Relaxed surfaces of Ni2NbGa (Fm-3m)

Miller indices refer to the conventional cell with roughly a = 5.9 Å. A slab's termination, or an adsorbate's site, needn't be the most stable one. Unless it was free, the lattice is the bulk crystal's, which may come from another functional.

A (110) slab with N added as an adsorbate (8 Ga, 1 N, 8 Nb and 16 Ni atoms), relaxed in RPBE with the first 16 atoms held:
33
Lattice="4.2666 6.0339 0 -4.2666 6.0339 0 0 0 21.1799" pbc="T T F"
Nb 0 0 6.078
Ga 0 3.017 6.11
Nb 0 6.034 6.078
Ga 0 9.051 6.11
Ni -2.133 4.585 6.311
Ni 2.133 4.585 6.311
Ni -2.133 7.483 6.311
Ni 2.133 7.483 6.311
Ni 0 1.412 8.128
Ni 0 4.622 8.128
Ni 0 7.446 8.128
Ni 0 10.656 8.128
Nb -2.133 3.017 8.282
Nb 2.133 3.017 8.282
Ga -2.133 6.034 8.403
Ga 2.133 6.034 8.403
Ga 0 3.017 10.227
Ga 0 9.051 10.311
Nb 0 6.086 10.403
Nb 0 12.015 10.403
Ni -2.085 4.397 10.54
Ni 2.085 4.397 10.54
Ni -2.181 7.671 10.54
Ni 2.181 7.671 10.54
Ni 0 7.653 12.404
Ni 0 10.449 12.404
Ni 0 1.194 12.514
Ni 0 4.839 12.514
Ga -2.133 6.034 12.563
Ga 2.133 6.034 12.563
Nb -1.943 3.017 12.656
Nb 1.943 3.017 12.656
N 0 3.017 13.289

A (110) slab (8 Ga, 8 Nb and 16 Ni atoms), relaxed in RPBE with the first 16 atoms held:
32
Lattice="4.2666 6.0339 0 -4.2666 6.0339 0 0 0 21.1799" pbc="T T F"
Nb 0 0 6.078
Ga 0 3.017 6.11
Nb 0 6.034 6.078
Ga 0 9.051 6.11
Ni -2.133 4.585 6.311
Ni 2.133 4.585 6.311
Ni -2.133 7.483 6.311
Ni 2.133 7.483 6.311
Ni 0 1.412 8.128
Ni 0 4.622 8.128
Ni 0 7.446 8.128
Ni 0 10.656 8.128
Nb -2.133 3.017 8.282
Nb 2.133 3.017 8.282
Ga -2.133 6.034 8.403
Ga 2.133 6.034 8.403
Ga 0 3.017 10.275
Ga 0 9.051 10.275
Nb 0 -0.001 10.398
Nb 0 6.035 10.398
Ni -2.134 4.432 10.543
Ni 2.134 4.432 10.543
Ni -2.133 7.636 10.543
Ni 2.133 7.636 10.543
Ni 0 1.566 12.367
Ni 0 4.468 12.367
Ni 0 7.608 12.37
Ni 0 10.493 12.37
Nb -2.13 3.017 12.594
Nb 2.13 3.017 12.594
Ga -2.133 6.034 12.565
Ga 2.133 6.034 12.565

A (110) slab with O added as an adsorbate (8 Ga, 8 Nb, 16 Ni and 1 O atoms), relaxed in RPBE with the first 16 atoms held:
33
Lattice="4.2666 6.0339 0 -4.2666 6.0339 0 0 0 21.1799" pbc="T T F"
Nb 0 0 6.078
Ga 0 3.017 6.11
Nb 0 6.034 6.078
Ga 0 9.051 6.11
Ni -2.133 4.585 6.311
Ni 2.133 4.585 6.311
Ni -2.133 7.483 6.311
Ni 2.133 7.483 6.311
Ni 0 1.412 8.128
Ni 0 4.622 8.128
Ni 0 7.446 8.128
Ni 0 10.656 8.128
Nb -2.133 3.017 8.282
Nb 2.133 3.017 8.282
Ga -2.133 6.034 8.403
Ga 2.133 6.034 8.403
Ga 0 3.017 10.264
Ga 0 9.051 10.297
Nb 0 6.118 10.388
Nb 0 11.984 10.388
Ni -2.086 4.398 10.577
Ni 2.086 4.397 10.577
Ni -2.181 7.67 10.577
Ni 2.181 7.671 10.577
Ni 0.001 1.252 12.374
Ni 0.001 4.785 12.375
Ni 0.001 7.702 12.416
Ni 0.001 10.399 12.417
Ga -2.133 6.034 12.555
Ga 2.135 6.034 12.555
Nb -1.931 3.018 12.671
Nb 1.933 3.017 12.672
O 0.001 3.018 13.541

A (110) slab with O added as an adsorbate (8 Ga, 8 Nb, 16 Ni and 1 O atoms), relaxed in RPBE with the first 16 atoms held:
33
Lattice="4.2666 6.0339 0 -4.2666 6.0339 0 0 0 21.1799" pbc="T T F"
Nb 0 0 6.078
Ga 0 3.017 6.11
Nb 0 6.034 6.078
Ga 0 9.051 6.11
Ni -2.133 4.585 6.311
Ni 2.133 4.585 6.311
Ni -2.133 7.483 6.311
Ni 2.133 7.483 6.311
Ni 0 1.412 8.128
Ni 0 4.622 8.128
Ni 0 7.446 8.128
Ni 0 10.656 8.128
Nb -2.133 3.017 8.282
Nb 2.133 3.017 8.282
Ga -2.133 6.034 8.403
Ga 2.133 6.034 8.403
Ga 0.034 3.017 10.287
Ga -0.034 9.051 10.287
Nb 0 0 10.409
Nb 0 6.034 10.409
Ni -2.133 4.398 10.504
Ni 2.133 4.489 10.487
Ni -2.133 7.579 10.487
Ni 2.133 7.67 10.504
Ni 0.002 1.557 12.34
Ni 0.002 4.477 12.34
Ni -0.002 7.59 12.34
Ni -0.002 10.511 12.34
Ga -2.133 5.999 12.525
Ga 2.133 6.069 12.525
Nb -2.133 3.017 12.584
Nb 2.133 3.017 12.978
O 2.133 3.017 14.707
